Relaxed structures from a DFT study of the aqueous equilibrium [Ce(C2HO4)(H2O)7]²⁺ ⇌ [Ce(C2O4)(H2O)6]⁺ + H2O + H⁺; ligand, in any protonation state: oxalate

They can include metastable forms and fragments. Learned potentials proposed many of the starting structures.

A dissolved species with 12 outer waters (2 C, 1 Ce, 37 H and 22 O atoms, charge +2, doublet), relaxed in B3LYP-D4 in a continuum of water:
62
pbc="F F F"
Ce -0.604 -0.005 -0.008
O -1.556 -1.194 1.932
C -2.769 -1.336 2.227
O -3.266 -2.025 3.134
C -3.75 -0.54 1.323
O -3.341 0.137 0.396
O -5.025 -0.646 1.615
O -1.125 2.254 0.964
O 1.338 0.898 -1.369
O 1.133 0.082 1.957
O 0.92 -2.102 0.027
O -1.624 1.162 -2.123
O -1.773 -1.845 -1.298
H -5.123 -1.24 2.39
H -0.527 2.537 1.696
H -1.111 2.956 0.275
H 1.576 1.857 -1.283
H 2.154 0.348 -1.237
H 1.127 -0.808 2.381
H 2.079 0.25 1.72
H 0.951 -2.493 0.931
H 0.681 -2.803 -0.621
H -2.497 0.743 -2.312
H -1.044 0.908 -2.877
H -1.195 -2.466 -1.797
H -2.492 -1.537 -1.887
O 2.866 3.326 1.33
H 2.127 3.196 1.963
H 2.428 3.483 0.463
O 0.213 -3.468 -2.223
H 0.9 -2.999 -2.766
H 0.223 -4.397 -2.494
O -1.061 3.723 -1.348
H -1.638 4.44 -1.65
H -1.384 2.894 -1.778
O 1.652 3.572 -1.164
H 0.691 3.773 -1.282
H 2.116 4.037 -1.876
O 1.08 -2.585 2.727
H 0.312 -2.911 3.263
H 1.867 -3.002 3.108
O 0.425 0.354 -3.838
H 0.713 0.97 -4.529
H 0.877 0.648 -3.006
O 2.047 -1.932 -3.498
H 1.49 -1.162 -3.751
H 2.605 -1.595 -2.775
O -1.086 -3.49 4.153
H -1.881 -2.979 3.874
H -1.018 -3.349 5.11
O 0.707 2.575 2.958
H 0.849 1.604 2.856
H 0.502 2.731 3.892
O 3.271 -0.912 -0.842
H 2.535 -1.441 -0.455
H 3.616 -0.386 -0.086
O -3.877 -0.366 -2.416
H -4.373 -0.202 -1.596
H -4.532 -0.378 -3.131
O 3.722 0.759 1.323
H 4.369 0.647 2.035
H 3.509 1.732 1.296

A dissolved species with 12 outer waters (2 C, 1 Ce, 41 H and 24 O atoms, charge +2, doublet), relaxed in B3LYP-D4 in a continuum of water:
68
pbc="F F F"
Ce -0.048 0.853 0.348
O -1.511 -0.003 2.211
C -1.994 0.53 3.253
O -1.913 1.719 3.599
C -2.82 -0.42 4.178
O -3.6 0.033 4.996
O -2.66 -1.714 4.023
O -2.059 0.269 -1.197
O -0.232 2.661 -1.452
O 1.571 2.61 1.18
O 2.043 -0.351 1.403
O -0.231 -1.762 0.145
O -1.552 2.777 1.081
O -0.531 -0.92 -3.179
O 1.463 0.21 -1.679
H 2.356 -1.048 0.802
H 0.792 -0.092 -2.342
H -1.062 2.727 -1.976
H -1.661 -0.3 -1.896
H 1.737 3.394 0.603
H -1.168 3.679 0.954
H -0.128 -1.822 -3.234
H -0.39 -2.173 1.031
H 2.456 2.315 1.483
H -0.735 -0.664 -4.09
H 0.631 -2.115 -0.17
H -1.674 2.64 2.047
H -2.682 -0.291 -0.669
H 0.525 2.775 -2.059
H 2.827 0.219 1.59
H 1.955 -0.609 -1.453
H -1.939 -2.002 3.377
O -0.872 -5.244 -2.265
H -0.498 -5.838 -1.596
H -1.422 -4.595 -1.759
O 2.361 2.683 -2.492
H 2.241 1.731 -2.267
H 2.634 2.712 -3.421
O -2.234 -3.186 -1.067
H -1.476 -2.647 -0.728
H -2.526 -2.719 -1.866
O 1.353 -1.608 3.768
H 2.101 -2.146 4.069
H 1.672 -1.149 2.955
O 0.809 -3.318 -3.143
H 0.25 -4.095 -2.87
H 1.256 -3.583 -3.961
O -0.44 5.261 0.662
H -1.009 5.82 0.111
H 0.382 5.139 0.14
O -3.543 -1.211 0.566
H -3.264 -2.072 0.195
H -2.861 -0.991 1.232
O 2.031 4.668 -0.575
H 2.831 5.192 -0.415
H 2.24 4.07 -1.328
O -0.731 -2.81 2.614
H -0.757 -3.772 2.729
H 0.076 -2.489 3.106
O 2.196 -2.382 -1.012
H 1.811 -2.812 -1.819
H 2.946 -2.931 -0.74
O 3.978 1.471 1.976
H 4.298 1.537 2.89
H 4.765 1.567 1.415
O -2.766 2.563 -2.497
H -2.894 2.387 -3.442
H -2.707 1.673 -2.074

A dissolved species with 12 outer waters (2 C, 1 Ce, 41 H and 24 O atoms, charge +2, doublet), relaxed in B3LYP-D4 in a continuum of water:
68
pbc="F F F"
Ce 0.073 0.313 0.069
O -1.004 -0.889 1.996
C -0.979 -0.774 3.245
O -0.299 0.033 3.915
C -1.905 -1.755 4.028
O -1.944 -1.761 5.244
O -2.64 -2.575 3.307
O -2.535 -0.122 -0.381
O -1.038 2.42 -0.98
O 1.778 2.164 -0.659
O 1.813 0.125 2.041
O -0.266 -2.259 -0.381
O -0.428 2.098 1.939
O 0.021 0.025 -2.508
O 2.373 -0.876 -0.73
H 2.497 0.845 2.116
H 2.217 -1.418 -1.519
H -2.011 2.504 -0.868
H -2.66 -0.275 -1.349
H 1.725 2.915 -0.021
H -1.313 2.554 1.983
H 0.409 -0.822 -2.824
H 0.2 -2.853 0.263
H 2.719 1.873 -0.633
H 0.48 0.778 -2.959
H 0.063 -2.504 -1.277
H -0.354 1.594 2.776
H -2.803 -0.964 0.047
H -0.864 2.537 -1.927
H 1.272 0.163 2.858
H 2.677 -1.502 -0.03
H -2.539 -2.49 2.309
O -1.918 -3.024 -4.023
H -2.003 -3.077 -4.987
H -2.257 -2.129 -3.782
O -2.823 3.308 2.123
H -2.748 4.273 2.071
H -3.262 3.035 1.281
O 4.291 1.059 -0.49
H 4.94 1.174 -1.2
H 3.786 0.239 -0.699
O -2.752 -2.685 0.653
H -1.881 -2.711 0.186
H -3.285 -3.412 0.3
O 1.622 3.828 1.493
H 1.401 4.767 1.581
H 0.823 3.317 1.774
O 1.122 2.356 -3.306
H 1.901 2.406 -3.879
H 1.463 2.444 -2.383
O 0.549 -2.6 -2.987
H -0.281 -2.859 -3.466
H 1.261 -3.157 -3.333
O 0.868 -3.829 1.506
H 1.74 -3.38 1.609
H 1.075 -4.732 1.223
O -2.557 -0.497 -3.096
H -1.619 -0.183 -3.031
H -3.019 0.146 -3.655
O 3.701 2.05 2.096
H 4.071 1.811 1.221
H 3.107 2.811 1.92
O 3.043 -2.21 1.562
H 2.68 -1.365 1.932
H 3.942 -2.306 1.907
O -3.698 2.298 -0.243
H -4.52 2.402 -0.745
H -3.494 1.33 -0.222
